Relaxed structures: NaPSe3

Films of NaPSe3 were cut with (010) or (110) faces. Each has the bulk's composition, and bare surfaces. Indices refer to the conventional cell of the ordered crystal (C2/m). The in-plane lattice was held at the bulk's, and all atoms relaxed.

NaPSe3 (C2/m), relaxed in PBEsol (VASP):
{"group": "C2/m", "cell": {"a": 11.394, "b": 7.675, "c": 6.721, "beta": 121.93}, "sites": [["Na", "4g", 0, 0.2316, 0], ["P", "4i", 0.1593, 0, 0.5962], ["Se", "4h", 0, 0.2231, 0.5], ["Se", "4i", 0.1897, 0.5, 0.0324], ["Se", "4i", 0.2303, 0, 0.348]]}

NaPSe3 (C2/m), relaxed in r2SCAN (VASP):
{"group": "C2/m", "cell": {"a": 11.753, "b": 7.956, "c": 6.854, "beta": 123.38}, "sites": [["Na", "4g", 0, 0.2366, 0], ["P", "4i", 0.1563, 0, 0.5916], ["Se", "4h", 0, 0.2123, 0.5], ["Se", "4i", 0.1897, 0.5, 0.0429], ["Se", "4i", 0.2191, 0, 0.3478]]}

The (010) surface of NaPSe3 (C2/m), 7.7 Å film, relaxed in HSE06 (VASP):
20
Lattice="9.774 0.1797 0 -0.3622 6.8907 0 0 0 20.3911" pbc="T T F"
Se 4.887 0.09 6.531
Na 4.706 3.535 6.694
Se 1.797 1.072 8.047
Se 7.615 5.998 8.047
P 6.412 0.515 8.201
Se 6.909 2.624 8.231
Se 2.503 4.446 8.231
P 3 6.556 8.201
Se 4.887 0.09 9.869
Na 0 0 10.136
Na 4.706 3.535 10.255
Se -0.181 3.445 10.522
Se 7.571 1.091 12.16
P 8.068 3.2 12.19
P 1.344 3.87 12.19
Se 1.841 5.98 12.16
Se 2.909 2.463 12.344
Se 6.503 4.607 12.344
Na 0 0 13.698
Se -0.181 3.445 13.861

The (010) surface of NaPSe3 (C2/m), 7.7 Å film, relaxed in PBEsol (VASP):
20
Lattice="9.6942 0.0002 0 -0.4812 6.7035 0 0 0 20.3911" pbc="T T F"
Se 4.847 0 6.671
Na 4.607 3.352 6.786
Se 1.743 1.018 8.108
Se 7.47 5.685 8.108
P 6.386 0.414 8.358
Se 6.872 2.571 8.36
Se 2.341 4.133 8.36
P 2.827 6.29 8.358
Se 4.847 0 10.07
Na 0 0 10.168
Na 4.607 3.352 10.223
Se -0.241 3.352 10.321
Se 7.428 0.781 12.031
P 7.915 2.938 12.033
P 1.298 3.765 12.033
Se 1.785 5.922 12.031
Se 2.863 2.333 12.283
Se 6.35 4.37 12.283
Na 0 0 13.605
Se -0.241 3.352 13.72

The (010) surface of NaPSe3 (C2/m), 7.7 Å film, relaxed in r2SCAN (VASP):
20
Lattice="9.8215 0.1555 0 -0.3801 6.8428 0 0 0 20.3911" pbc="T T F"
Se 4.911 0.078 6.555
Na 4.721 3.499 6.674
Se 1.797 1.041 8.082
Se 7.645 5.957 8.082
P 6.449 0.514 8.241
P 2.992 6.485 8.241
Se 6.93 2.633 8.262
Se 2.511 4.365 8.262
Se 4.911 0.078 9.927
Na 0 0 10.156
Na 4.721 3.499 10.235
Se -0.19 3.421 10.465
Se 7.612 1.022 12.129
P 8.093 3.141 12.15
P 1.348 3.857 12.15
Se 1.829 5.977 12.129
Se 2.924 2.458 12.309
Se 6.517 4.54 12.309
Na 0 0 13.717
Se -0.19 3.421 13.837

The (110) surface of NaPSe3 (C2/m), 12.0 Å film, relaxed in HSE06 (VASP):
20
Lattice="6.8988 -0.1046 0 -3.1892 6.4088 0 0 0 22.741" pbc="T T F"
Se 0.629 0.643 6.086
Se 3.423 3.587 6.947
Se 0.835 6.191 6.88
Na 0.049 3.319 7.034
P 2.937 5.819 7.202
P 3.701 3.523 9.215
Se 3.376 5.766 9.474
Se -1.162 3.103 9.706
Na -0.076 5.979 9.738
Se 2.144 2.386 10.136
Se 0.823 5.957 12.605
Na 3.042 2.364 13.003
Se 4.129 5.24 13.035
Se -0.41 2.578 13.267
P -0.735 4.821 13.526
P 0.029 2.524 15.539
Na 2.917 5.024 15.707
Se -0.457 4.757 15.794
Se 2.131 2.153 15.861
Se 5.526 1.292 16.655

The (110) surface of NaPSe3 (C2/m), 12.0 Å film, relaxed in PBEsol (VASP):
20
Lattice="6.7207 -0.0001 0 -3.0133 6.1725 0 0 0 22.741" pbc="T T F"
Se 0.603 0.885 6.236
Na -0.268 3.593 6.883
Se 3.723 0.271 7.001
Se 3.197 3.693 6.98
P 2.831 5.959 7.331
P 3.546 3.545 9.274
Se 3.273 5.814 9.634
Se -1.085 2.969 9.663
Na -0.129 5.835 9.792
Se 1.984 2.429 10.254
Se 1.029 5.711 12.487
Na 3.142 2.306 12.949
Se -0.26 2.327 13.108
Se 4.098 5.171 13.078
P -0.533 4.596 13.467
P 0.182 2.182 15.411
Se 2.303 1.697 15.74
Se -0.184 4.447 15.761
Na 3.281 4.547 15.858
Se 5.423 1.083 16.505

The (110) surface of NaPSe3 (C2/m), 12.0 Å film, relaxed in r2SCAN (VASP):
20
Lattice="6.8525 -0.0869 0 -3.1521 6.3572 0 0 0 22.741" pbc="T T F"
Se 0.572 0.796 6.156
Se 3.906 -0.024 6.945
Na -0.165 3.493 6.942
Se 3.317 3.676 6.945
P 2.859 5.927 7.251
P 3.628 3.559 9.234
Se 3.31 5.816 9.545
Se -1.174 3.108 9.676
Na -0.129 5.964 9.794
Se 2.084 2.412 10.165
Se 0.883 5.882 12.576
Na 3.096 2.33 12.947
Se 4.141 5.186 13.065
Se -0.343 2.478 13.196
P -0.661 4.734 13.507
P 0.108 2.367 15.49
Se 2.214 1.961 15.796
Se -0.35 4.618 15.796
Na 3.132 4.801 15.799
Se 5.547 1.141 16.585
